Relaxed crystal structures

AgBi3O4Cl2 (Amm2), relaxed in r2SCAN:
{"group": "Amm2", "cell": {"a": 5.5, "b": 5.517, "c": 12.144}, "sites": [["Ag", "2a", 0, 0, 0], ["Bi", "2a", 0, 0, 0.2879], ["Bi", "2b", 0.5, 0, 0.4754], ["Bi", "2b", 0.5, 0, 0.7901], ["O", "8f", 0.2574, 0.2415, 0.379], ["Cl", "2a", 0, 0, 0.6346], ["Cl", "2b", 0.5, 0, 0.1229]]}

Bi2MoO6 (Aea2), relaxed in r2SCAN:
{"group": "Aea2", "cell": {"a": 5.568, "b": 16.31, "c": 5.581}, "sites": [["Mo", "4a", 0, 0, 0], ["Bi", "8b", 0.5261, 0.173, 0.9691], ["O", "8b", 0.9129, 0.1051, 0.09], ["O", "8b", 0.233, 0.2502, 0.2588], ["O", "8b", 0.2631, 0.0251, 0.3039]]}

KBiTi2O6 (R3), relaxed in r2SCAN:
{"group": "R3", "cell": {"a": 5.551, "c": 13.912}, "sites": [["Bi", "3a", 0, 0, 0.295], ["K", "3a", 0, 0, 0.7638], ["Ti", "3a", 0, 0, 0.0107], ["Ti", "3a", 0, 0, 0.5218], ["O", "9b", 0.156, 0.3449, 0.0765], ["O", "9b", 0.6688, 0.8675, 0.5858]]}

NaBiTi2O6 (R3), relaxed in r2SCAN:
{"group": "R3", "cell": {"a": 5.462, "c": 13.645}, "sites": [["Bi", "3a", 0, 0, 0.293], ["Na", "3a", 0, 0, 0.7818], ["Ti", "3a", 0, 0, 0.0189], ["Ti", "3a", 0, 0, 0.5237], ["O", "9b", 0.1125, 0.3445, 0.0831], ["O", "9b", 0.6655, 0.8936, 0.589]]}

KBiTi2O6 (P4mm), relaxed in r2SCAN:
{"group": "P4mm", "cell": {"a": 5.485, "c": 4.231}, "sites": [["Bi", "1a", 0, 0, 0], ["K", "1b", 0.5, 0.5, 0.865], ["Ti", "2c", 0.5, 0, 0.3958], ["O", "2c", 0.5, 0, 0.8062], ["O", "4d", 0.2402, 0.2402, 0.3058]]}

NaBiTi2O6 (R3), relaxed in r2SCANh:
{"group": "R3", "cell": {"a": 5.447, "c": 13.605}, "sites": [["Bi", "3a", 0, 0, 0.293], ["Na", "3a", 0, 0, 0.7814], ["Ti", "3a", 0, 0, 0.0183], ["Ti", "3a", 0, 0, 0.5235], ["O", "9b", 0.1143, 0.345, 0.0825], ["O", "9b", 0.6656, 0.8916, 0.5888]]}

NaBiTi2O6 (Pmc21), relaxed in r2SCAN:
{"group": "Pmc2_1", "cell": {"a": 7.787, "b": 5.405, "c": 5.512}, "sites": [["Bi", "2a", 0, 0.7492, 0.08], ["Na", "2b", 0.5, 0.7435, 1.0225], ["Ti", "4c", 0.264, 0.2444, 0.0329], ["O", "2a", 0, 0.8195, 0.4835], ["O", "2b", 0.5, 0.6932, 0.5215], ["O", "4c", 0.2096, 0.4687, 0.282], ["O", "4c", 0.2702, 0.0438, 0.7117]]}

NaBiTi2O6 (Pc), relaxed in r2SCAN:
{"group": "Pc", "cell": {"a": 5.557, "b": 5.472, "c": 7.768, "beta": 89.03}, "sites": [["Bi", "2a", 0.067, -0.0006, 0.063], ["Na", "2a", 0.5316, 0.5022, 0.0581], ["Ti", "2a", 0.5298, 0.0067, 0.2927], ["Ti", "2a", 0.0025, 0.5064, 0.2983], ["O", "2a", 0.4659, 0.0615, 0.0312], ["O", "2a", -0.0033, 0.4433, 0.0292], ["O", "2a", 0.7145, 0.276, 0.3086], ["O", "2a", 0.2025, 0.2141, 0.304], ["O", "2a", 0.7657, 0.7768, 0.252], ["O", "2a", 0.2501, 0.7359, 0.2411]]}
